Relaxed surfaces of Ge2SeS (P21/m)

Miller indices refer to the conventional cell with roughly a = 4.6 Å, b = 3.7 Å, c = 11.1 Å, beta = 90.9°. A slab's termination, or an adsorbate's site, needn't be the most stable one. Unless it was free, the lattice is the bulk crystal's, which may come from another functional.

A (001) slab (4 Ge, 2 S and 2 Se atoms), relaxed in r2SCAN+rVV10:
8
Lattice="3.7075 0 0 0 4.499 0 0 0 21.7698" pbc="T T F"
Ge 2.781 4.065 6.988
Se 0.927 2.334 7.142
S 2.781 0.084 9.33
Ge 0.927 1.664 9.617
Ge 2.781 2.835 12.153
S 0.927 4.415 12.44
Se 2.781 2.165 14.627
Ge 0.927 0.434 14.782

A (001) slab (4 Ge, 2 S and 2 Se atoms), relaxed in r2SCAN+rVV10:
8
Lattice="3.7075 0 0 0 4.499 0 0 0 22.1515" pbc="T T F"
Ge 2.781 2.889 6.996
S 0.927 4.471 7.282
Se 2.781 2.237 9.443
Ge 0.927 0.504 9.628
Ge 2.781 4.095 12.523
Se 0.927 2.363 12.709
S 2.781 0.129 14.87
Ge 0.927 1.71 15.155

A (103) slab (16 Ge, 8 S and 8 Se atoms), relaxed in r2SCAN+rVV10:
32
Lattice="3.7075 0 0 0 17.317 0 0 0 25.2168" pbc="T T F"
Se 0.927 0.474 6.904
S 2.781 14.808 7.386
Ge 2.781 1.967 7.768
Ge 2.781 12.511 8.24
Ge 0.927 15.869 8.554
Se 0.927 4.184 9.649
S 0.927 13.025 9.759
Se 2.781 9.773 9.948
S 2.781 1.065 10.023
Ge 0.927 8.11 9.953
Ge 2.781 5.584 10.646
Ge 0.927 2.136 11.21
Ge 2.781 15.388 11.157
Ge 0.927 11.593 11.712
S 0.927 16.355 12.426
Se 0.927 7.699 12.558
Se 2.781 13.151 12.659
S 2.781 4.495 12.79
Ge 2.781 9.257 13.505
Ge 2.781 1.397 14.007
Ge 0.927 5.462 14.06
Ge 0.927 15.265 14.571
S 0.927 2.468 15.194
Se 0.927 11.077 15.269
Ge 2.781 12.739 15.263
S 2.781 7.825 15.458
Se 2.781 16.666 15.568
Ge 2.781 4.98 16.663
Ge 0.927 8.338 16.977
Ge 0.927 1.566 17.449
S 0.927 6.042 17.831
Se 2.781 3.059 18.313

A (102) slab (12 Ge, 6 S and 6 Se atoms), relaxed in r2SCAN+rVV10:
24
Lattice="3.7075 0 0 0 14.063 0 0 0 22.6685" pbc="T T F"
S 2.781 12.395 7.065
Se 0.927 1.385 7.19
Ge 2.781 9.967 7.457
Ge 0.927 5.281 8.255
Ge 2.781 2.617 8.386
Ge 0.927 13.196 8.424
Se 2.781 6.919 8.573
S 0.927 10.159 9.051
S 2.781 1.219 10.356
Se 0.927 4.394 10.743
Ge 0.927 8.346 10.664
Ge 2.781 12.12 10.898
Ge 0.927 1.943 11.771
Se 2.781 9.669 11.926
Ge 2.781 5.717 12.005
S 0.927 12.844 12.313
S 2.781 3.904 13.618
Se 0.927 7.144 14.096
Ge 2.781 0.867 14.244
Ge 0.927 11.446 14.283
Ge 2.781 8.782 14.413
Ge 0.927 4.096 15.211
Se 2.781 12.678 15.479
S 0.927 1.668 15.603
